Relaxed structures: I4/mmm Pa(110) on I41/amd Sn(110)

6 cells of Pa(110) on 4 of Sn(110), with [1-1-1] along [001]; the film is strained by +0.0% and −0.4% in the plane and +0.6% along its normal. The learned potential PET-MAD placed the film on the substrate, for up to three pairs of terminations. DFT then relaxed up to 6 Å on each side of the interface, with the rest of the substrate held and the rest of the film rigid, and the same atoms of each slab alone.

The interface (Pa30Sn24), relaxed in r2SCAN+rVV10:
54
Lattice="3.1853 0 0 0 16.508 0 0 0 38.4" pbc="T T F"
Sn 1.597 0.005 7.128
Sn 0.005 4.132 7.128
Sn 1.597 8.259 7.128
Sn 0.005 12.386 7.128
Sn 0.807 2.068 9.115
Sn 2.4 6.195 9.115
Sn 0.807 10.322 9.115
Sn 2.4 14.449 9.115
Sn 0.01 0.005 11.249
Sn 1.603 4.132 11.249
Sn 0.01 8.259 11.249
Sn 1.603 12.386 11.249
Sn 2.239 2.054 13.343
Sn 0.73 6.162 13.296
Sn 2.226 10.268 13.308
Sn 0.733 14.421 13.286
Sn 3.055 12.358 15.333
Sn 1.387 8.222 15.432
Sn 1.838 16.352 15.36
Sn 0.882 4.017 15.456
Sn 0.901 1.784 17.42
Sn 0.553 10.35 17.358
Sn 2.593 14.359 17.493
Sn 1.316 6.138 17.564
Pa 2.658 0.692 20.067
Pa 1.233 3.548 20.118
Pa 1.249 8.946 20.091
Pa 2.709 11.718 20.071
Pa 2.823 6.22 20.305
Pa 1.088 14.464 20.255
Pa 0.456 2.051 22.901
Pa 2.093 4.791 22.938
Pa 0.449 7.562 22.932
Pa 2.057 10.314 22.905
Pa 0.465 13.057 22.918
Pa 2.02 15.827 22.931
Pa 2.812 0.699 25.682
Pa 1.22 3.45 25.682
Pa 2.812 6.202 25.682
Pa 1.22 8.953 25.682
Pa 2.812 11.705 25.682
Pa 1.22 14.456 25.682
Pa 0.425 2.069 28.442
Pa 2.017 4.821 28.442
Pa 0.425 7.572 28.442
Pa 2.017 10.323 28.442
Pa 0.425 13.075 28.442
Pa 2.017 15.826 28.442
Pa 2.824 0.682 31.205
Pa 1.232 3.433 31.205
Pa 2.824 6.185 31.205
Pa 1.232 8.936 31.205
Pa 2.824 11.687 31.205
Pa 1.232 14.439 31.205

The strained slab of I4/mmm Pa(110) alone (Pa30), relaxed in r2SCAN+rVV10:
30
Lattice="3.1853 0 0 0 16.508 0 0 0 25.6" pbc="T T F"
Pa 0.53 0.599 7.418
Pa 2.121 3.347 7.421
Pa 0.532 6.109 7.419
Pa 2.119 8.861 7.425
Pa 0.537 11.592 7.43
Pa 2.12 14.348 7.424
Pa 1.311 1.968 10.113
Pa 2.897 4.724 10.108
Pa 1.324 7.466 10.118
Pa 2.907 10.225 10.113
Pa 1.311 12.975 10.123
Pa 2.895 15.731 10.113
Pa 0.503 0.596 12.876
Pa 2.095 3.347 12.876
Pa 0.503 6.098 12.876
Pa 2.095 8.85 12.876
Pa 0.503 11.601 12.876
Pa 2.095 14.352 12.876
Pa 1.3 1.966 15.636
Pa 2.893 4.717 15.636
Pa 1.3 7.468 15.636
Pa 2.893 10.22 15.636
Pa 1.3 12.971 15.636
Pa 2.893 15.722 15.636
Pa 0.515 0.578 18.4
Pa 2.107 3.33 18.4
Pa 0.515 6.081 18.4
Pa 2.107 8.832 18.4
Pa 0.515 11.584 18.4
Pa 2.107 14.335 18.4
